Relaxed surfaces of SrMn2GaGe (I4mm)

Miller indices refer to the conventional cell with roughly a = 4.3 Å, c = 11.0 Å. A slab's termination, or an adsorbate's site, needn't be the most stable one. Unless it was free, the lattice is the bulk crystal's, which may come from another functional.

A (001) slab (4 Ga, 4 Ge, 8 Mn and 4 Sr atoms), relaxed in r2SCAN with the first 6 atoms held:
20
Lattice="6.0613 0 0 0 6.0613 0 0 0 26.5979" pbc="T T F"
Ga 0 0 11.991
Ga 3.031 3.031 11.991
Sr 3.031 0 13.299
Sr 0 3.031 13.299
Ge 0 0 14.616
Ge 3.031 3.031 14.616
Sr 0 0 7.99
Ge 3.031 0 9.157
Ge 0 3.031 9.157
Mn 1.556 1.556 10.482
Mn 4.505 1.556 10.482
Mn 1.556 4.505 10.482
Mn 4.505 4.505 10.482
Mn 1.503 1.503 16.045
Mn 4.558 1.503 16.045
Mn 1.503 4.558 16.045
Mn 4.558 4.558 16.045
Ga 3.031 0 17.5
Ga 0 3.031 17.5
Sr 3.031 3.031 18.665

A (001) slab (2 Ga, 2 Ge, 4 Mn and 2 Sr atoms), relaxed in r2SCAN with the first 5 atoms held:
10
Lattice="4.286 0 0 0 4.286 0 0 0 25.281" pbc="T T F"
Ga 2.143 2.143 10.674
Sr 0 0 11.982
Ge 2.143 2.143 13.299
Mn 2.143 0 14.755
Mn 0 2.143 14.755
Ge 0 0 8.017
Mn 2.143 0 9.164
Mn 0 2.143 9.165
Ga 0 0 16.29
Sr 2.143 2.143 17.443

A (103) slab (4 Ga, 4 Ge, 8 Mn and 4 Sr atoms, net moment 0.4 μB), relaxed in r2SCAN with the first 10 atoms held:
20
Lattice="4.286 0 0 -2.143 8.5253 0 0 0 25.2519" pbc="T T F"
Mn 0 7.12 10.515
Ge 0 4.548 10.825
Sr 2.143 2.067 11.239
Ga 2.143 8.117 11.66
Mn 2.143 5.504 11.922
Mn 0 3.888 13.33
Ge 0 1.316 13.639
Sr 0 7.36 14.054
Ga 2.143 4.885 14.475
Mn 2.143 2.272 14.737
Mn 2.143 1.771 7.928
Ge 0 7.794 8.065
Sr 2.143 5.395 8.335
Ga 0 2.895 8.797
Mn 0 0.204 9.086
Mn 0 0.608 16.166
Ge 2.143 6.52 16.506
Sr 0 4.113 16.911
Ga 2.143 1.655 17.214
Mn 0 7.63 17.303

A (105) slab (12 Ga, 12 Ge, 24 Mn and 12 Sr atoms, net moment 1.1 μB), relaxed in r2SCAN with the first 22 atoms held:
60
Lattice="8.572 0 0 -2.143 12.0897 0 0 0 27.3096" pbc="T T F"
Sr 2.143 4.496 11.67
Sr 6.429 4.496 11.67
Ge 0 7.006 11.845
Ge 4.286 7.006 11.845
Mn 0 9.579 12.142
Mn 4.286 9.579 12.142
Mn 2.143 7.68 13.135
Mn 6.429 7.68 13.135
Ga 2.143 10.282 13.488
Ga 6.429 10.282 13.488
Sr 2.143 0.698 13.655
Sr 6.429 0.698 13.655
Ge 0 3.207 13.829
Ge 4.286 3.207 13.829
Mn 0 5.78 14.127
Mn 4.286 5.78 14.127
Mn 2.143 3.881 15.12
Mn 6.429 3.881 15.12
Ga 2.143 6.484 15.473
Ga 6.429 6.484 15.473
Sr 0 8.989 15.64
Sr 4.286 8.989 15.64
Sr 0 0.193 7.881
Ge 2.123 2.578 8.102
Ge 6.45 2.579 8.1
Mn 2.14 5.054 8.352
Mn 6.435 5.057 8.353
Mn 4.286 3.148 9.169
Mn 0 3.289 9.186
Ga 4.283 5.847 9.496
Ga 0.006 5.914 9.479
Sr 2.152 8.399 9.621
Sr 6.421 8.338 9.709
Ge -0.035 10.79 9.891
Ge 4.322 10.794 9.89
Mn 2.226 1.204 10.181
Mn 6.348 1.207 10.181
Mn 2.143 11.476 11.098
Mn 6.43 11.449 11.184
Ga 0.001 1.972 11.445
Ga 4.286 2.001 11.547
Ge 2.143 11.474 15.805
Ge 6.429 11.494 15.86
Mn -0.002 1.982 16.096
Mn 4.287 1.957 16.101
Mn 2.176 0.093 17.052
Mn 6.396 0.096 17.05
Ga 2.157 2.64 17.424
Ga 6.414 2.643 17.428
Sr -0.003 5.188 17.602
Sr 4.288 5.154 17.659
Ge 2.145 7.593 17.822
Ge 6.427 7.616 17.859
Mn 2.142 10.211 18.075
Mn 6.431 10.226 18.127
Mn 0.019 8.527 18.863
Mn 4.267 8.529 18.862
Ga 0.035 11.064 19.338
Ga 4.253 11.065 19.334
Sr 0.001 1.327 19.463

A (104) slab (9 Ga, 9 Ge, 18 Mn and 9 Sr atoms, net moment 0.6 μB), relaxed in r2SCAN with the first 20 atoms held:
45
Lattice="4.286 0 0 0 20.4771 0 0 0 26.0934" pbc="T T F"
Ge 0 3.787 11.216
Sr 2.143 1.272 11.285
Mn 0 6.377 11.263
Mn 0 16.616 11.263
Ga 0 19.24 11.362
Mn 2.143 4.583 12.434
Ge 2.143 12.231 12.388
Mn 2.143 14.821 12.434
Ga 2.143 7.207 12.534
Sr 0 9.717 12.457
Ge 0 0.198 13.56
Mn 0 2.789 13.606
Mn 0 13.027 13.606
Sr 2.143 18.161 13.629
Ga 0 15.652 13.706
Ge 2.143 8.643 14.731
Mn 2.143 0.994 14.778
Sr 0 6.128 14.801
Mn 2.143 11.233 14.778
Ga 2.143 3.619 14.878
Ge 2.143 19.367 7.8
Sr 0 17.054 7.896
Mn 2.143 1.4 7.976
Sr 2.143 4.942 8.859
Ge 0 7.351 8.913
Mn 0 20.21 8.911
Ga 0 2.418 8.978
Mn 0 9.843 9.132
Ge 2.143 15.771 10.002
Mn 2.143 8.131 10.065
Ga 2.143 10.825 10.147
Sr 0 13.325 10.104
Mn 2.143 18.349 10.162
Mn 0 9.465 15.807
Ge 0 16.999 15.949
Ga 0 11.997 16.027
Sr 2.143 14.558 16.018
Mn 0 19.646 15.976
Mn 2.143 18.01 16.88
Mn 2.143 7.662 17.105
Ga 2.143 0.083 17.165
Sr 0 2.591 17.209
Ge 2.143 5.044 17.15
Mn 0 6.141 18.045
Ga 0 8.783 18.185
